Relaxed structures from a DFT study of Si on Ga's site at the threading edge (a-type) dislocation in GaN (P63mc)

They can include metastable forms and reference structures, such as a clean host or a free molecule. Learned potentials proposed many of the starting structures, and made any amorphous part.

The defect in the dipole's cell (Ga339N340Si, charge +1), relaxed in r2SCAN:
680
Lattice="27.1054 0 -0.0001 1.511 27.6512 -0.0001 0 0 10.3674" pbc="T T T"
Ga 16.19 1.612 0
Ga 19.521 1.554 -0.001
Ga 12.822 1.766 0
Ga 9.428 1.945 -0.001
Ga 7.867 4.752 0
Ga 17.973 9.807 0.003
Ga 21.073 9.773 0.002
Ga 14.91 9.945 0.002
Ga 24.165 9.852 0
Ga 11.894 10.13 0.001
Ga 19.518 12.542 0.006
Ga 22.578 12.566 0.002
Ga 16.496 12.695 0.005
Ga 13.499 12.896 0.003
Ga 10.525 13.123 0
Ga 21.036 15.258 0.001
Ga 18.055 15.424 0.007
Ga 15.076 15.663 0.009
Ga 12.078 15.863 0.005
Ga 9.045 16.015 0.002
Ga 5.967 16.056 -0.001
Ga 19.653 18.119 0.008
Ga 16.728 18.418 0.014
Ga 13.699 18.605 0.01
Ga 1.27 18.685 -0.001
Ga 10.622 18.747 0.005
Ga 4.376 18.796 0
Ga 7.505 18.816 0.002
Ga 18.875 21.099 0.015
Ga 15.577 21.291 0.005
Ga 12.34 21.448 0.004
Ga 9.118 21.542 0.001
Ga 5.891 21.558 -0.001
Ga 21.041 23.701 0.005
Ga 17.529 23.889 0.008
Ga 24.552 23.922 0.001
Ga 14.143 24.077 0.005
Ga 10.808 24.227 0.002
Ga 7.506 24.285 0
Ga 19.348 26.492 0.002
Ga 22.722 26.497 -0.001
Ga 15.943 26.657 0.005
Ga 26.143 26.669 0
Ga 2.444 26.844 -0.001
Ga 12.555 26.837 0.002
Ga 9.176 26.991 -0.001
N 2.092 7.362 1.95
N 5.211 7.796 1.949
N 6.78 7.806 1.95
N 17.977 9.82 1.948
N 21.076 9.784 1.946
N 24.167 9.864 1.943
N 14.908 9.96 1.949
N 11.878 10.146 1.946
N 27.208 10.057 1.94
N 3.034 10.378 1.921
N 8.943 10.419 1.923
N 5.988 10.651 1.898
N 19.524 12.569 1.942
N 22.567 12.593 1.937
N 16.508 12.717 1.947
N 25.577 12.781 1.937
N 13.51 12.918 1.948
N 1.432 13.071 1.934
N 10.533 13.137 1.939
N 4.436 13.295 1.927
N 7.526 13.316 1.929
N 21.022 15.313 1.924
N 18.061 15.457 1.942
N 24.013 15.48 1.929
N 26.967 15.787 1.937
N 12.09 15.882 1.947
N 2.882 15.993 1.936
N 9.058 16.033 1.941
N 5.968 16.071 1.938
N 22.471 18.125 1.9
N 25.352 18.502 1.933
N 1.278 18.698 1.939
N 4.379 18.803 1.943
N 7.509 18.822 1.946
N 10.624 18.758 1.949
N 23.431 21.174 1.923
N 26.565 21.342 1.945
N 2.672 21.483 1.95
N 19.52 1.528 1.964
N 16.195 1.583 1.966
N 22.856 1.573 1.964
N 12.825 1.737 1.966
N 26.249 1.726 1.963
N 2.56 1.909 1.966
N 9.426 1.921 1.968
N 5.996 2.085 1.973
N 17.881 4.277 1.96
N 21.163 4.264 1.959
N 24.471 4.335 1.959
N 14.588 4.369 1.961
N 0.73 4.495 1.961
N 11.246 4.532 1.964
N 4.168 4.706 1.97
N 7.82 4.724 1.972
N 19.523 7.011 1.954
N 22.732 7.033 1.953
N 16.323 7.076 1.955
N 25.953 7.147 1.952
N 13.122 7.213 1.956
N 9.894 7.411 1.953
N 15.086 15.686 1.952
N 19.573 18.231 1.981
N 16.693 18.431 1.951
N 13.688 18.622 1.953
N 18.724 21.021 2.018
N 15.523 21.292 1.958
N 12.327 21.445 1.957
N 9.117 21.537 1.955
N 5.897 21.551 1.952
N 21.033 23.625 1.985
N 17.543 23.836 1.977
N 24.555 23.898 1.966
N 14.148 24.052 1.967
N 27.953 24.081 1.959
N 4.197 24.222 1.959
N 10.813 24.207 1.963
N 7.508 24.267 1.961
N 19.353 26.451 1.973
N 22.713 26.456 1.971
N 15.953 26.617 1.97
N 26.139 26.635 1.964
N 2.442 26.813 1.963
N 12.561 26.808 1.966
N 5.832 26.966 1.965
N 9.183 26.965 1.967
Si 19.906 19.866 2.549
Ga 22.132 19.939 2.456
Ga 17.85 0.672 2.592
Ga 21.193 0.674 2.591
Ga 14.477 0.818 2.593
Ga 24.586 0.826 2.591
Ga 0.889 1.001 2.592
Ga 11.087 1.001 2.594
Ga 4.309 1.171 2.59
Ga 7.682 1.171 2.591
Ga 16.217 3.436 2.592
Ga 19.52 3.381 2.591
Ga 22.831 3.423 2.59
Ga 12.884 3.584 2.592
Ga 26.186 3.566 2.591
Ga 2.483 3.751 2.595
Ga 9.5 3.767 2.596
Ga 5.996 3.966 2.596
Ga 17.908 6.122 2.592
Ga 21.135 6.107 2.591
Ga 14.685 6.216 2.592
Ga 24.374 6.177 2.59
Ga 0.529 6.333 2.589
Ga 11.45 6.375 2.59
Ga 3.818 6.531 2.59
Ga 8.174 6.552 2.592
Ga 19.519 8.848 2.595
Ga 16.401 8.916 2.596
Ga 22.649 8.869 2.594
Ga 25.756 8.983 2.593
Ga 13.324 9.058 2.596
Ga 1.699 9.187 2.594
Ga 10.29 9.245 2.596
Ga 4.61 9.553 2.587
Ga 7.377 9.569 2.587
Ga 17.978 11.648 2.598
Ga 21.056 11.608 2.596
Ga 24.129 11.694 2.592
Ga 14.946 11.802 2.597
Ga 27.15 11.898 2.589
Ga 11.944 11.996 2.594
Ga 3.006 12.198 2.588
Ga 8.971 12.24 2.591
Ga 5.986 12.407 2.589
Ga 19.509 14.375 2.602
Ga 22.57 14.403 2.591
Ga 16.502 14.545 2.599
Ga 25.579 14.609 2.587
Ga 13.521 14.762 2.596
Ga 1.435 14.9 2.588
Ga 10.527 14.968 2.593
Ga 4.444 15.099 2.591
Ga 7.505 15.119 2.592
Ga 21.044 17.087 2.592
Ga 18.046 17.253 2.61
Ga 24.012 17.292 2.583
Ga 15.119 17.524 2.603
Ga 26.933 17.621 2.587
Ga 12.111 17.718 2.596
Ga 2.858 17.814 2.59
Ga 5.95 17.891 2.591
Ga 9.05 17.856 2.593
Ga 16.976 20.236 2.61
Ga 25.07 20.315 2.581
Ga 13.863 20.452 2.594
Ga 28.216 20.52 2.583
Ga 4.305 20.629 2.587
Ga 10.693 20.588 2.592
Ga 7.503 20.65 2.59
Ga 19.197 22.91 2.613
Ga 22.913 22.944 2.592
Ga 15.766 23.114 2.599
Ga 26.32 23.159 2.584
Ga 2.563 23.312 2.586
Ga 12.434 23.278 2.593
Ga 5.864 23.384 2.589
Ga 9.145 23.371 2.591
Ga 21.035 25.549 2.593
Ga 17.61 25.699 2.593
Ga 24.475 25.734 2.591
Ga 14.209 25.892 2.595
Ga 27.887 25.913 2.59
Ga 4.168 26.063 2.589
Ga 7.506 26.111 2.59
Ga 10.838 26.051 2.592
N 20.19 19.848 4.4
N 17.912 6.127 4.546
N 21.127 6.114 4.545
N 14.711 6.215 4.545
N 24.348 6.182 4.542
N 0.446 6.324 4.538
N 11.535 6.362 4.541
N 3.561 6.49 4.519
N 8.438 6.509 4.521
N 19.515 8.844 4.539
N 16.403 8.907 4.54
N 22.642 8.865 4.537
N 13.341 9.042 4.538
N 25.739 8.971 4.533
N 1.66 9.168 4.529
N 10.333 9.222 4.532
N 4.538 9.539 4.499
N 7.453 9.555 4.5
N 17.967 11.634 4.537
N 21.054 11.598 4.534
N 24.136 11.678 4.53
N 14.938 11.784 4.538
N 27.154 11.884 4.53
N 11.942 11.977 4.537
N 3.001 12.194 4.52
N 8.978 12.234 4.523
N 5.987 12.371 4.509
N 19.495 14.353 4.532
N 22.58 14.378 4.522
N 16.492 14.529 4.537
N 25.584 14.602 4.525
N 13.515 14.746 4.541
N 1.44 14.891 4.527
N 10.521 14.958 4.534
N 4.45 15.083 4.525
N 7.498 15.104 4.527
N 21.021 17.019 4.5
N 18.068 17.243 4.53
N 23.975 17.296 4.511
N 15.143 17.517 4.548
N 26.911 17.614 4.529
N 12.117 17.708 4.543
N 2.85 17.807 4.533
N 9.047 17.848 4.538
N 5.945 17.886 4.535
N 21.784 19.864 4.485
N 24.917 20.306 4.536
N 28.169 20.522 4.542
N 4.289 20.634 4.543
N 10.704 20.589 4.548
N 7.501 20.655 4.545
N 2.553 23.33 4.55
N 17.847 0.692 4.56
N 21.195 0.696 4.558
N 14.475 0.844 4.557
N 24.584 0.852 4.555
N 0.886 1.029 4.556
N 11.088 1.025 4.558
N 4.313 1.204 4.561
N 7.677 1.202 4.562
N 19.519 3.395 4.552
N 22.828 3.442 4.551
N 16.218 3.451 4.553
N 12.891 3.599 4.553
N 26.176 3.585 4.551
N 2.469 3.765 4.559
N 9.514 3.778 4.56
N 5.996 4.025 4.572
N 17.117 20.243 4.558
N 13.905 20.45 4.554
N 19.21 22.924 4.575
N 22.855 22.959 4.562
N 15.786 23.124 4.567
N 26.294 23.171 4.552
N 12.442 23.291 4.557
N 5.862 23.4 4.55
N 9.146 23.385 4.552
N 21.031 25.572 4.568
N 17.608 25.729 4.561
N 24.466 25.755 4.558
N 14.211 25.915 4.559
N 27.881 25.939 4.554
N 4.169 26.09 4.555
N 7.506 26.132 4.555
N 10.836 26.075 4.558
Ga 4.884 7.714 5.083
Ga 7.11 7.729 5.085
Ga 16.189 1.612 5.184
Ga 19.521 1.554 5.183
Ga 22.861 1.605 5.182
Ga 12.821 1.767 5.183
Ga 26.249 1.756 5.182
Ga 2.556 1.935 5.182
Ga 9.427 1.945 5.183
Ga 5.996 2.121 5.18
Ga 17.882 4.293 5.181
Ga 21.162 4.281 5.181
Ga 14.592 4.384 5.18
Ga 24.466 4.354 5.179
Ga 0.711 4.51 5.176
Ga 11.264 4.543 5.177
Ga 4.122 4.735 5.183
Ga 7.867 4.752 5.184
Ga 19.522 7.013 5.182
Ga 22.72 7.036 5.18
Ga 16.333 7.075 5.182
Ga 25.91 7.147 5.177
Ga 13.166 7.209 5.179
Ga 1.945 7.353 5.177
Ga 10.042 7.399 5.179
Ga 17.972 9.806 5.187
Ga 21.073 9.773 5.186
Ga 14.909 9.944 5.186
Ga 24.164 9.852 5.184
Ga 27.194 10.046 5.181
Ga 11.894 10.13 5.184
Ga 3.012 10.376 5.176
Ga 8.967 10.415 5.178
Ga 5.989 10.574 5.165
Ga 19.517 12.541 5.191
Ga 22.578 12.567 5.186
Ga 16.493 12.692 5.189
Ga 25.587 12.767 5.181
Ga 13.498 12.895 5.187
Ga 1.443 13.058 5.179
Ga 10.524 13.123 5.184
Ga 4.45 13.266 5.179
Ga 7.512 13.286 5.181
Ga 21.034 15.254 5.194
Ga 18.045 15.415 5.2
Ga 24.016 15.468 5.181
Ga 15.072 15.661 5.193
Ga 26.978 15.769 5.18
Ga 12.076 15.863 5.189
Ga 2.893 15.974 5.182
Ga 9.044 16.015 5.186
Ga 5.966 16.056 5.183
Ga 19.625 18.079 5.191
Ga 22.404 18.115 5.179
Ga 16.716 18.411 5.212
Ga 25.321 18.48 5.182
Ga 13.692 18.605 5.195
Ga 1.265 18.685 5.183
Ga 10.619 18.747 5.189
Ga 4.374 18.796 5.183
Ga 7.503 18.816 5.185
Ga 18.802 21.116 5.185
Ga 23.205 21.142 5.169
Ga 15.56 21.289 5.198
Ga 26.496 21.336 5.178
Ga 12.334 21.448 5.188
Ga 2.651 21.489 5.18
Ga 9.115 21.542 5.185
Ga 5.89 21.558 5.182
Ga 21.036 23.702 5.2
Ga 17.524 23.898 5.2
Ga 24.551 23.92 5.188
Ga 14.141 24.078 5.19
Ga 27.95 24.103 5.182
Ga 4.197 24.244 5.182
Ga 10.807 24.227 5.186
Ga 7.505 24.285 5.183
Ga 19.347 26.493 5.186
Ga 22.722 26.497 5.184
Ga 15.942 26.659 5.188
Ga 26.142 26.669 5.184
Ga 2.444 26.844 5.183
Ga 12.554 26.838 5.186
Ga 5.835 26.994 5.182
Ga 9.176 26.992 5.183
N 19.521 1.53 7.148
N 16.194 1.586 7.15
N 22.856 1.574 7.148
N 12.822 1.742 7.149
N 26.25 1.726 7.146
N 2.56 1.909 7.149
N 17.882 4.278 7.143
N 21.164 4.265 7.142
N 24.472 4.336 7.143
N 14.587 4.37 7.145
N 0.73 4.495 7.145
N 11.245 4.533 7.147
N 19.523 7.011 7.137
N 22.732 7.032 7.136
N 16.323 7.075 7.139
N 25.954 7.146 7.136
N 13.121 7.213 7.14
N 2.092 7.361 7.133
N 9.893 7.412 7.136
N 5.211 7.796 7.132
N 6.78 7.806 7.133
N 17.976 9.819 7.132
N 21.076 9.782 7.13
N 24.168 9.862 7.127
N 14.906 9.958 7.133
N 11.878 10.146 7.13
N 27.209 10.056 7.124
N 3.034 10.378 7.105
N 8.943 10.419 7.107
N 5.988 10.651 7.082
N 19.524 12.565 7.126
N 22.57 12.588 7.12
N 16.504 12.711 7.131
N 25.579 12.779 7.12
N 13.509 12.918 7.132
N 1.433 13.07 7.118
N 10.533 13.137 7.123
N 4.436 13.295 7.111
N 7.526 13.316 7.112
N 21.033 15.302 7.113
N 18.048 15.44 7.132
N 24.018 15.475 7.112
N 15.084 15.687 7.136
N 26.97 15.786 7.121
N 12.088 15.882 7.131
N 2.883 15.992 7.12
N 9.057 16.033 7.125
N 5.968 16.071 7.122
N 19.572 18.126 7.093
N 22.481 18.132 7.09
N 16.694 18.443 7.148
N 25.36 18.501 7.117
N 13.685 18.622 7.137
N 1.281 18.697 7.123
N 4.38 18.803 7.127
N 7.509 18.822 7.13
N 10.623 18.758 7.133
N 18.593 21.148 7.111
N 23.457 21.175 7.099
N 15.497 21.297 7.149
N 26.575 21.344 7.127
N 12.319 21.447 7.141
N 2.675 21.484 7.133
N 9.115 21.537 7.138
N 5.897 21.551 7.136
N 27.954 24.082 7.143
N 4.198 24.223 7.143
N 10.811 24.209 7.147
N 7.508 24.268 7.144
N 26.14 26.636 7.148
N 2.442 26.813 7.146
N 12.558 26.811 7.15
N 5.831 26.966 7.149
N 9.425 1.922 7.151
N 5.996 2.085 7.157
N 4.168 4.707 7.154
N 7.819 4.724 7.156
N 21.028 23.636 7.173
N 17.52 23.878 7.164
N 24.556 23.9 7.151
N 14.14 24.059 7.151
N 19.351 26.458 7.157
N 22.713 26.459 7.155
N 15.946 26.631 7.153
N 9.182 26.966 7.151
Ga 19.923 19.945 7.685
Ga 22.15 19.952 7.682
Ga 17.851 0.676 7.776
Ga 21.193 0.675 7.775
Ga 14.473 0.826 7.778
Ga 24.586 0.826 7.775
Ga 0.889 1.001 7.776
Ga 11.086 1.003 7.778
Ga 4.309 1.171 7.774
Ga 7.681 1.172 7.774
Ga 16.217 3.438 7.775
Ga 19.52 3.382 7.775
Ga 22.831 3.424 7.774
Ga 12.882 3.587 7.776
Ga 26.186 3.566 7.774
Ga 2.483 3.751 7.779
Ga 9.499 3.768 7.779
Ga 5.995 3.966 7.78
Ga 17.908 6.123 7.776
Ga 21.135 6.108 7.775
Ga 14.685 6.216 7.775
Ga 24.374 6.177 7.774
Ga 0.529 6.333 7.772
Ga 11.449 6.376 7.774
Ga 3.819 6.531 7.774
Ga 8.174 6.552 7.776
Ga 19.519 8.848 7.779
Ga 16.4 8.916 7.78
Ga 22.65 8.869 7.777
Ga 25.757 8.982 7.777
Ga 13.323 9.057 7.78
Ga 1.7 9.187 7.777
Ga 10.29 9.245 7.779
Ga 4.61 9.553 7.77
Ga 7.377 9.569 7.771
Ga 17.977 11.648 7.782
Ga 21.057 11.607 7.779
Ga 24.131 11.691 7.776
Ga 14.943 11.799 7.781
Ga 27.151 11.897 7.773
Ga 11.944 11.996 7.777
Ga 3.006 12.198 7.772
Ga 8.971 12.24 7.774
Ga 5.987 12.406 7.773
Ga 19.51 14.375 7.783
Ga 22.575 14.398 7.775
Ga 16.496 14.539 7.784
Ga 25.583 14.607 7.77
Ga 13.52 14.763 7.78
Ga 1.437 14.899 7.771
Ga 10.526 14.968 7.777
Ga 4.445 15.098 7.774
Ga 7.505 15.119 7.776
Ga 21.034 17.094 7.764
Ga 18.059 17.253 7.788
Ga 24.016 17.289 7.761
Ga 15.123 17.529 7.786
Ga 26.937 17.62 7.77
Ga 12.11 17.717 7.78
Ga 2.86 17.814 7.773
Ga 5.95 17.891 7.775
Ga 9.049 17.856 7.777
Ga 16.985 20.265 7.789
Ga 25.082 20.315 7.761
Ga 13.856 20.452 7.78
Ga 28.222 20.52 7.767
Ga 4.306 20.629 7.771
Ga 10.69 20.588 7.776
Ga 7.503 20.65 7.773
Ga 19.165 22.913 7.783
Ga 22.909 22.938 7.771
Ga 15.761 23.122 7.778
Ga 26.32 23.16 7.767
Ga 2.563 23.313 7.77
Ga 12.432 23.279 7.776
Ga 5.864 23.385 7.772
Ga 9.144 23.372 7.774
Ga 21.033 25.551 7.775
Ga 17.602 25.72 7.78
Ga 24.474 25.735 7.774
Ga 14.206 25.897 7.778
Ga 27.887 25.914 7.773
Ga 4.168 26.063 7.773
Ga 7.506 26.111 7.774
Ga 10.837 26.052 7.776
N 17.848 0.692 9.744
N 21.195 0.696 9.742
N 14.475 0.843 9.742
N 24.584 0.853 9.738
N 0.886 1.029 9.74
N 11.088 1.025 9.742
N 4.313 1.204 9.745
N 7.677 1.202 9.746
N 19.519 3.395 9.736
N 22.828 3.442 9.735
N 16.219 3.451 9.737
N 12.891 3.599 9.737
N 26.177 3.585 9.735
N 2.47 3.766 9.742
N 9.515 3.778 9.744
N 17.912 6.127 9.729
N 21.127 6.114 9.728
N 14.711 6.215 9.728
N 24.348 6.182 9.726
N 0.447 6.324 9.722
N 11.535 6.362 9.725
N 3.561 6.49 9.703
N 8.438 6.509 9.705
N 19.515 8.844 9.723
N 16.403 8.907 9.724
N 22.642 8.865 9.721
N 13.342 9.042 9.722
N 25.739 8.971 9.717
N 1.661 9.168 9.712
N 10.333 9.222 9.716
N 4.538 9.539 9.682
N 7.453 9.555 9.684
N 17.968 11.635 9.721
N 21.055 11.598 9.718
N 24.137 11.678 9.714
N 14.94 11.786 9.723
N 27.156 11.883 9.713
N 11.943 11.978 9.721
N 3.002 12.193 9.704
N 8.978 12.234 9.707
N 5.988 12.371 9.693
N 19.499 14.353 9.713
N 22.584 14.377 9.707
N 16.497 14.535 9.724
N 25.588 14.599 9.709
N 13.518 14.748 9.725
N 1.442 14.891 9.711
N 10.523 14.958 9.718
N 4.451 15.083 9.709
N 7.499 15.104 9.711
N 21.026 17.025 9.691
N 18.098 17.261 9.727
N 23.992 17.288 9.691
N 15.152 17.52 9.731
N 26.918 17.613 9.713
N 12.122 17.709 9.727
N 2.853 17.807 9.717
N 9.049 17.848 9.722
N 5.947 17.886 9.719
N 20.262 19.864 9.738
N 21.825 19.871 9.733
N 24.932 20.308 9.72
N 13.914 20.45 9.741
N 28.174 20.522 9.726
N 4.292 20.635 9.727
N 10.707 20.589 9.733
N 7.503 20.655 9.729
N 22.862 22.961 9.742
N 15.788 23.127 9.748
N 26.296 23.172 9.736
N 2.554 23.33 9.734
N 12.443 23.291 9.741
N 5.862 23.4 9.734
N 9.147 23.385 9.736
N 24.468 25.757 9.741
N 14.212 25.914 9.744
N 27.882 25.94 9.738
N 4.17 26.09 9.739
N 7.506 26.132 9.739
N 10.836 26.075 9.742
N 5.996 4.025 9.756
N 17.156 20.258 9.757
N 19.212 22.917 9.769
N 21.032 25.572 9.753
N 17.61 25.728 9.75
Ga 4.884 7.714 10.267
Ga 7.111 7.729 10.269
Ga 5.989 10.574 10.348
Ga 22.861 1.605 10.366
Ga 26.249 1.756 10.366
Ga 2.556 1.935 10.366
Ga 5.996 2.121 10.363
Ga 17.882 4.293 10.365
Ga 21.162 4.281 10.364
Ga 14.593 4.384 10.364
Ga 24.466 4.354 10.362
Ga 0.711 4.51 10.36
Ga 11.264 4.543 10.361
Ga 4.122 4.735 10.366
Ga 19.522 7.013 10.366
Ga 22.72 7.036 10.364
Ga 16.333 7.075 10.365
Ga 25.91 7.147 10.361
Ga 13.167 7.21 10.363
Ga 1.946 7.352 10.361
Ga 10.043 7.399 10.363
Ga 27.194 10.046 10.365
Ga 3.012 10.376 10.36
Ga 8.968 10.415 10.362
Ga 25.589 12.765 10.365
Ga 1.443 13.058 10.363
Ga 4.451 13.266 10.363
Ga 7.513 13.286 10.365
Ga 24.021 15.465 10.364
Ga 26.98 15.769 10.363
Ga 2.894 15.974 10.366
Ga 22.426 18.107 10.352
Ga 25.329 18.48 10.364
Ga 23.225 21.146 10.353
Ga 26.502 21.337 10.361
Ga 2.654 21.49 10.364
Ga 27.951 24.104 10.365
Ga 4.198 24.244 10.365
Ga 5.835 26.994 10.366
